Relaxed structures: Fm-3m PbS(100) on Fm-3m Rb2Se(111)

5 cells of PbS(100) on 3 of Rb2Se(111), with [001] along [10-1]; the film is strained by −1.2% and −4.9% in the plane and +1.0% along its normal. The learned potential PET-MAD placed the film on the substrate, for up to three pairs of terminations. DFT then relaxed up to 6 Å on each side of the interface, with the rest of the substrate held and the rest of the film rigid, and the same atoms of each slab alone.

The interface (40 Pb, 24 Rb, 40 S and 12 Se atoms), relaxed in r2SCAN+rVV10:
116
Lattice="5.6517 0 0 -2.8258 14.6835 0 0 0 53.76" pbc="T T F"
Rb -0.002 3.27 6.882
Rb 2.823 8.164 6.882
Rb -0.003 13.059 6.882
Se -0.002 0.01 8.054
Se 2.823 4.905 8.054
Se -0.002 9.799 8.054
Rb 2.827 1.638 9.261
Rb 0.001 6.532 9.261
Rb 2.827 11.427 9.261
Rb 0 0 11.556
Rb 2.826 4.894 11.556
Rb 0 9.789 11.556
Se 2.826 1.631 12.71
Se 0 6.526 12.71
Se 2.826 11.421 12.71
Rb 0 3.263 13.864
Rb 2.826 8.158 13.864
Rb 0 13.052 13.864
Rb 2.826 1.631 16.171
Rb 0 6.526 16.171
Rb 2.826 11.421 16.171
Se 0 3.263 17.325
Se 2.826 8.158 17.325
Se 0 13.052 17.325
Rb 0 0 18.478
Rb 2.826 4.894 18.478
Rb 0 9.789 18.478
Rb -0.111 13.039 20.731
Rb 2.846 8.2 20.8
Rb 0.093 3.24 20.892
Se 5.529 0 21.807
Se -0.047 9.83 21.827
Se 3.002 4.868 22.154
Rb 2.681 11.491 22.905
Rb 2.766 1.361 22.995
Rb 0.185 6.718 23.003
Pb 3.71 4.969 25.102
Pb 1.436 13.935 25.848
S 3.99 2.258 25.927
S 1.165 5.128 25.92
S -1.454 7.979 25.885
Pb -1.264 10.882 25.919
S -1.418 13.908 25.897
Pb 1.111 2.237 26
Pb 1.418 8.128 26.004
S 1.486 11.027 25.996
S 1.238 2.18 28.732
S 1.375 8.093 28.741
S -1.377 10.96 28.699
Pb -1.43 13.899 28.721
S 1.401 13.962 28.66
Pb 4.072 2.274 28.816
Pb 1.296 5.135 28.758
Pb -1.452 7.938 28.752
Pb 1.441 11.052 28.841
S 4.122 5.104 28.88
Pb 1.339 2.184 31.841
S 4.165 2.184 31.841
S 1.339 5.121 31.841
Pb 4.165 5.121 31.841
S -1.487 8.057 31.841
Pb 1.339 8.057 31.841
Pb -1.487 10.994 31.841
S 1.339 10.994 31.841
S -1.487 13.931 31.841
Pb 1.339 13.931 31.841
S 1.339 2.184 34.843
Pb 4.165 2.184 34.843
Pb 1.339 5.121 34.843
S 4.165 5.121 34.843
Pb -1.487 8.057 34.843
S 1.339 8.057 34.843
S -1.487 10.994 34.843
Pb 1.339 10.994 34.843
Pb -1.487 13.931 34.843
S 1.339 13.931 34.843
Pb 1.339 2.184 37.846
S 4.165 2.184 37.846
S 1.339 5.121 37.846
Pb 4.165 5.121 37.846
S -1.487 8.057 37.846
Pb 1.339 8.057 37.846
Pb -1.487 10.994 37.846
S 1.339 10.994 37.846
S -1.487 13.931 37.846
Pb 1.339 13.931 37.846
S 1.339 2.184 40.848
Pb 4.165 2.184 40.848
Pb 1.339 5.121 40.848
S 4.165 5.121 40.848
Pb -1.487 8.057 40.848
S 1.339 8.057 40.848
S -1.487 10.994 40.848
Pb 1.339 10.994 40.848
Pb -1.487 13.931 40.848
S 1.339 13.931 40.848
Pb 1.342 2.181 43.961
S 4.17 2.176 44.038
S 1.344 5.113 44.038
Pb 4.168 5.118 43.961
S -1.482 8.05 44.038
Pb 1.342 8.055 43.961
Pb -1.484 10.991 43.961
S 1.344 10.987 44.038
S -1.482 13.923 44.038
Pb 1.342 13.928 43.961
S 1.341 2.175 46.758
S 4.167 5.111 46.758
S 1.341 8.048 46.758
S -1.484 10.985 46.758
S 1.341 13.921 46.758
Pb 4.166 2.176 46.86
Pb 1.34 5.113 46.86
Pb -1.486 8.05 46.86
Pb 1.34 10.986 46.86
Pb -1.486 13.923 46.86

The strained slab of Fm-3m PbS(100) alone (40 Pb and 40 S atoms), relaxed in r2SCAN+rVV10:
80
Lattice="5.6517 0 0 -2.8258 14.6835 0 0 0 34.56" pbc="T T F"
Pb 1.339 2.184 6.765
Pb 4.164 5.119 6.767
Pb 1.338 8.059 6.764
Pb -1.485 10.996 6.766
Pb 1.343 13.933 6.764
S 4.167 2.181 6.878
S 1.341 5.119 6.876
S -1.486 8.06 6.874
S 1.343 10.995 6.878
S -1.481 13.928 6.878
S 1.342 2.181 9.588
S 4.167 5.115 9.588
S 1.345 8.054 9.588
S -1.478 10.993 9.588
S 1.345 13.928 9.588
Pb 4.167 2.186 9.671
Pb 1.339 5.123 9.671
Pb -1.482 8.06 9.67
Pb 1.346 10.995 9.673
Pb -1.482 13.934 9.673
Pb 1.339 2.19 12.777
S 4.165 2.19 12.777
S 1.339 5.127 12.777
Pb 4.165 5.127 12.777
S -1.487 8.063 12.777
Pb 1.339 8.063 12.777
Pb -1.487 11 12.777
S 1.339 11 12.777
S -1.487 13.937 12.777
Pb 1.339 13.937 12.777
S 1.339 2.19 15.78
Pb 4.165 2.19 15.78
Pb 1.339 5.127 15.78
S 4.165 5.127 15.78
Pb -1.487 8.063 15.78
S 1.339 8.063 15.78
S -1.487 11 15.78
Pb 1.339 11 15.78
Pb -1.487 13.937 15.78
S 1.339 13.937 15.78
Pb 1.339 2.19 18.782
S 4.165 2.19 18.782
S 1.339 5.127 18.782
Pb 4.165 5.127 18.782
S -1.487 8.063 18.782
Pb 1.339 8.063 18.782
Pb -1.487 11 18.782
S 1.339 11 18.782
S -1.487 13.937 18.782
Pb 1.339 13.937 18.782
S 1.339 2.19 21.785
Pb 4.165 2.19 21.785
Pb 1.339 5.127 21.785
S 4.165 5.127 21.785
Pb -1.487 8.063 21.785
S 1.339 8.063 21.785
S -1.487 11 21.785
Pb 1.339 11 21.785
Pb -1.487 13.937 21.785
S 1.339 13.937 21.785
Pb 1.341 2.187 24.897
Pb 4.167 5.124 24.897
Pb 1.341 8.06 24.897
Pb -1.484 10.997 24.897
Pb 1.341 13.934 24.897
S 4.169 2.182 24.975
S 1.343 5.119 24.975
S -1.483 8.056 24.975
S 1.343 10.992 24.975
S -1.483 13.929 24.975
S 1.341 2.18 27.695
S 4.167 5.117 27.695
S 1.341 8.054 27.695
S -1.485 10.99 27.695
S 1.341 13.927 27.695
Pb 4.165 2.182 27.796
Pb 1.339 5.119 27.796
Pb -1.487 8.055 27.796
Pb 1.339 10.992 27.796
Pb -1.487 13.929 27.796
